Relaxed point defects in Ba2ZnWO6 (Fm-3m)

Each is one defect in a periodic cell, named by the atoms that it adds and removes. Nearby atoms may have rearranged, and its site needn't be the most stable one. Unless it was free, the lattice is the bulk crystal's, which may come from another functional.

One interstitial Ni atom (Ba12NiO36W6Zn6, charge +2), loosely relaxed in r2SCAN:
61
Lattice="8.1265 4.0632 -4.0632 4.0632 -8.1265 -4.0632 -4.0632 -4.0632 -8.1265" pbc="T T T"
Ba 6.082 -6.066 -14.275
O 4.034 -6.167 -12.257
O 8.172 -5.931 -12.278
O 6.218 -3.984 -12.284
O 2.113 -8.089 -12.156
W 4.048 -8.113 -12.193
O 5.985 -8.145 -12.235
Zn 4.061 -4.015 -12.237
O 4.004 -1.972 -12.155
W 3.993 -0.064 -12.133
Ba 6.114 -6.042 -10.646
O 4.077 -8.08 -10.282
O -0.03 -4.028 -10.288
O 8.124 -4.027 -10.334
Ba 2.075 -6.085 -10.182
Ba 6.107 -2.047 -10.168
O 4.002 -0.057 -10.216
Ba 2.013 -10.158 -10.117
O 0.032 -8.047 -10.112
Ba 1.969 -2.026 -10.143
O 4.068 -4.079 -10.041
O 1.963 -8.054 -8.162
W 0.039 -8.038 -8.195
O 0.028 -6.131 -8.169
O 7.95 -6.139 -8.165
Zn 4.094 0.022 -8.157
Zn 4.013 -8.159 -8.13
Ni 6.083 -6.088 -8.132
O 4.217 -6.033 -8.097
O 6.036 -4.221 -8.127
Zn -0.028 -4.088 -8.084
O 2.163 -4.129 -8.122
O 10.195 -4.115 -8.098
W 4.021 -4.021 -8.122
Zn 8.146 -4.005 -8.136
O 4.144 -2.165 -8.119
O 0.004 -1.938 -8.074
O 8.097 -1.928 -8.122
O 6.184 0.018 -8.143
O -2.183 -4.119 -8.041
O 4.065 -4.064 -6.194
O 8.089 0.02 -6.207
Ba 2.039 -6.101 -6.067
Ba 1.988 -1.997 -6.091
Ba 6.113 -2.043 -6.106
Ba 6.059 2.062 -6.13
O 0.007 -4.058 -5.993
O 8.087 -4.093 -5.979
O 4.037 0.02 -6.009
O 4.035 -8.14 -5.929
Ba 6.036 -6.126 -5.613
O 1.913 -4.055 -4.058
W -0.014 -4.05 -4.067
O -0.002 -2.109 -4.078
O 3.96 -1.879 -4.081
W 4.079 -0.022 -4.08
O 5.939 0.083 -4.078
O 2.066 0.171 -4.071
O 3.987 -6.236 -3.983
Zn 4 -4.051 -4.046
Ba 1.986 -1.991 -2.03

One interstitial Ni atom (Ba12NiO36W6Zn6, charge +4, atomic moments summing to 1.8 μB), loosely relaxed in r2SCAN:
61
Lattice="8.1265 4.0632 -4.0632 4.0632 -8.1265 -4.0632 -4.0632 -4.0632 -8.1265" pbc="T T T"
Ba 6.099 -6.076 -14.285
O 4.037 -6.176 -12.253
O 8.189 -5.932 -12.279
Zn 4.102 -4.021 -12.266
O 6.235 -3.987 -12.287
O 5.997 -8.157 -12.241
W 4.062 -8.124 -12.192
O 2.126 -8.097 -12.142
O 4.015 -1.991 -12.146
W 4.007 -0.085 -12.128
Ba 6.134 -6.043 -10.712
O 4.104 -8.08 -10.272
O -0.06 -4.005 -10.327
O 8.123 -4.042 -10.322
Ba 2.087 -6.125 -10.174
Ba 6.132 -2.031 -10.182
O 4.008 -0.075 -10.215
Ba 2.023 -10.175 -10.094
O 0.052 -8.048 -10.104
Ba 1.975 -1.999 -10.15
O 4.122 -4.119 -9.993
W 0.055 -8.04 -8.192
O 0.046 -6.132 -8.172
Zn 8.197 -3.973 -8.163
Zn 4.115 0.044 -8.173
Zn 3.991 -8.214 -8.102
O 1.979 -8.043 -8.147
O 4.307 -6.054 -8.109
Ni 6.094 -6.094 -8.129
O 7.882 -6.135 -8.149
O 6.069 -4.291 -8.116
Zn -0.041 -4.102 -8.053
O 2.168 -4.137 -8.118
O 10.209 -4.142 -8.108
W 3.985 -3.97 -8.111
O 4.155 -2.157 -8.096
O 0.023 -1.946 -8.066
O 8.107 -1.938 -8.125
O 6.192 0.004 -8.126
O -2.172 -4.136 -8.032
O 4.122 -4.123 -6.217
O 8.109 0.004 -6.205
Ba 6.096 2.061 -6.154
Ba 6.17 -2.05 -6.11
Ba 1.955 -2.01 -6.079
Ba 2.033 -6.122 -6.041
O 0.017 -4.065 -5.986
O 8.083 -4.109 -5.983
O 4.002 0.062 -5.977
O 4.064 -8.144 -5.934
Ba 6.05 -6.146 -5.546
W -0.002 -4.061 -4.064
O 1.932 -4.066 -4.066
O 0.018 -2.122 -4.068
O 3.969 -1.905 -4.096
W 4.141 -0.092 -4.083
O 5.957 0.077 -4.075
O 2.057 0.23 -4.079
O 3.997 -6.255 -3.974
Zn 4.008 -4.104 -4.02
Ba 1.988 -2.027 -2.013

One interstitial Ni atom (Ba12NiO36W6Zn6), loosely relaxed in r2SCAN:
61
Lattice="8.1265 4.0632 -4.0632 4.0632 -8.1265 -4.0632 -4.0632 -4.0632 -8.1265" pbc="T T T"
Ba 6.081 -6.123 -14.297
O 2.212 -8.12 -12.181
W 4.142 -8.127 -12.187
O 6.036 -8.136 -12.185
O 4.096 -6.198 -12.196
O 8.081 -6.045 -12.217
Zn 4.05 -4.078 -12.221
O 6.161 -4.105 -12.226
W 8.059 -4.141 -12.206
O 4.047 -2.001 -12.231
O 4.1 -8.123 -10.255
O 8.083 -4.124 -10.289
O 4.049 -0.083 -10.278
Ba 2.038 -10.205 -10.178
O -0.007 -4.032 -10.246
Ba 2.04 -2.034 -10.164
Ba 6.07 -2.04 -10.185
Ba 6.076 -6.101 -10.142
Ba 2.136 -5.992 -10.077
O 4.064 -4.071 -10.099
O -0.044 -8.187 -10.047
O 1.887 -8.183 -8.177
O -0.037 -6.252 -8.179
O -2.128 -4.139 -8.153
O 6.015 -4.068 -8.168
O 10.239 -4.099 -8.166
O 4.074 -2.116 -8.174
O 8.094 -1.957 -8.154
Zn 4.069 -0.023 -8.15
O 6.136 -0.011 -8.154
W 8.079 -0.013 -8.155
Zn 4.063 -8.149 -8.137
O 8.125 -6.153 -8.116
O 4.048 -5.996 -8.127
Zn -0.024 -4.057 -8.141
O 2.131 -4.068 -8.142
Zn 8.113 -4.058 -8.118
W 4.085 -4.041 -8.146
O 0.017 -1.924 -8.117
Ba 1.835 -6.297 -6.293
O 4.111 -3.99 -6.265
O 8.052 -0.026 -6.21
Ba 6.066 -6.094 -6.077
Ba 2.038 -2.064 -6.08
Ba 6.108 -2.011 -6.118
Ba 6.1 2.005 -6.118
O 4.045 -8.151 -6.03
O -0.029 -4.084 -6.028
O 8.153 -4.063 -5.989
O 4.057 0.027 -5.977
Ni 3.27 -4.89 -4.875
O -0.057 -2.132 -4.087
O 2.128 0.028 -4.054
W 4.055 0.077 -4.052
W 8.113 4.001 -4.085
O 4.106 -6.302 -4.023
O 1.833 -4.031 -4.042
O 4.04 -1.853 -4.05
O 5.979 0.008 -4.049
Zn 4.499 -3.62 -3.663
Ba 1.986 -2.022 -2.049

One interstitial Ni atom (Ba12NiO36W6Zn6, charge +1, atomic moments summing to 1 μB), loosely relaxed in r2SCAN:
61
Lattice="8.1265 4.0632 -4.0632 4.0632 -8.1265 -4.0632 -4.0632 -4.0632 -8.1265" pbc="T T T"
Ba 6.085 -6.072 -14.27
O 4.037 -6.172 -12.259
O 8.158 -5.94 -12.275
O 6.215 -3.988 -12.278
O 2.117 -8.096 -12.153
W 4.051 -8.114 -12.193
O 5.984 -8.138 -12.239
Zn 4.035 -4.025 -12.232
O 4.004 -1.965 -12.16
W 3.995 -0.053 -12.137
Ba 6.105 -6.05 -10.618
O 4.076 -8.08 -10.281
O -0.045 -4.017 -10.276
O 8.121 -4.03 -10.329
Ba 2.059 -6.06 -10.185
Ba 6.098 -2.051 -10.156
O 4.011 -0.052 -10.219
Ba 2.01 -10.156 -10.119
O 0.023 -8.053 -10.107
O 4.079 -4.082 -10.051
Ba 1.978 -2.045 -10.143
O 1.955 -8.083 -8.161
W 0.038 -8.05 -8.19
O 0.03 -6.138 -8.166
O 8.099 -6.141 -8.165
Zn 4.029 -8.139 -8.137
Ni 6.093 -6.098 -8.131
O 4.08 -6.025 -8.098
Zn -0.004 -4.08 -8.093
O 2.151 -4.079 -8.127
W 4.049 -4.052 -8.123
O 6.023 -4.082 -8.129
O 10.205 -4.083 -8.102
Zn 8.129 -4.025 -8.128
O 4.085 -2.157 -8.12
O -0.004 -1.933 -8.072
O 8.119 -1.923 -8.122
Zn 4.082 -0.013 -8.148
O 6.182 0.005 -8.142
O -2.181 -4.115 -8.047
O 4.065 -4.071 -6.185
O 8.097 0.02 -6.206
Ba 2.047 -6.091 -6.086
Ba 2.018 -2.004 -6.097
Ba 6.08 -2.03 -6.101
Ba 6.053 2.048 -6.114
O 0.002 -4.06 -5.994
O 8.083 -4.09 -5.98
O 4.03 0.035 -6.014
O 4.038 -8.138 -5.934
Ba 6.042 -6.117 -5.648
W -0.015 -4.051 -4.068
O 1.915 -4.043 -4.059
O -0.024 -2.117 -4.079
O 4.021 -1.886 -4.079
O 2.074 0.022 -4.07
W 4.048 0.012 -4.077
O 5.949 0.032 -4.071
O 4 -6.226 -3.986
Zn 4.015 -4.021 -4.049
Ba 2 -1.988 -2.044

One interstitial Ni atom (Ba12NiO36W6Zn6, charge +3, atomic moments summing to 0.9 μB), loosely relaxed in r2SCAN:
61
Lattice="8.1265 4.0632 -4.0632 4.0632 -8.1265 -4.0632 -4.0632 -4.0632 -8.1265" pbc="T T T"
Ba 6.083 -6.072 -14.284
O 4.027 -6.166 -12.255
O 8.174 -5.927 -12.287
Zn 4.094 -4.015 -12.251
O 6.216 -3.979 -12.291
W 4.049 -8.116 -12.195
O 5.986 -8.148 -12.244
O 4.001 -1.98 -12.155
O 2.112 -8.085 -12.146
W 3.999 -0.072 -12.133
Ba 6.13 -6.041 -10.704
O 4.09 -8.077 -10.281
O -0.059 -4.02 -10.314
O 8.114 -4.025 -10.331
Ba 2.076 -6.118 -10.182
Ba 6.113 -2.039 -10.173
O 4.006 -0.064 -10.219
Ba 2.013 -10.159 -10.107
O 0.027 -8.04 -10.109
Ba 1.958 -1.987 -10.143
O 4.096 -4.085 -10.013
W 0.035 -8.032 -8.194
O 1.957 -8.044 -8.159
O 0.034 -6.126 -8.172
O 7.942 -6.133 -8.167
Zn 4.099 0.032 -8.172
Zn 3.975 -8.17 -8.12
Ni 6.082 -6.084 -8.131
O 4.222 -6.034 -8.096
O 6.062 -4.307 -8.127
Zn -0.053 -4.093 -8.069
O 2.138 -4.125 -8.122
O 10.203 -4.124 -8.104
W 3.965 -4.011 -8.116
Zn 8.186 -3.994 -8.142
O 4.147 -2.174 -8.111
O 0.007 -1.941 -8.072
O 8.092 -1.932 -8.124
O 6.182 0.015 -8.131
O -2.18 -4.126 -8.035
O 4.094 -4.068 -6.208
O 8.095 0.019 -6.208
Ba 6.064 2.079 -6.154
Ba 1.963 -1.99 -6.084
Ba 6.135 -2.049 -6.117
Ba 2.033 -6.12 -6.045
O 0.003 -4.058 -5.99
O 8.07 -4.093 -5.981
O 4.005 0.027 -5.992
O 4.047 -8.143 -5.932
Ba 6.03 -6.13 -5.559
W -0.015 -4.051 -4.067
O 1.914 -4.054 -4.069
O 0.006 -2.106 -4.075
O 3.951 -1.866 -4.089
W 4.134 -0.029 -4.084
O 5.963 0.083 -4.078
O 2.039 0.266 -4.072
O 3.986 -6.241 -3.977
Zn 3.992 -4.067 -4.034
Ba 1.985 -2 -2.026
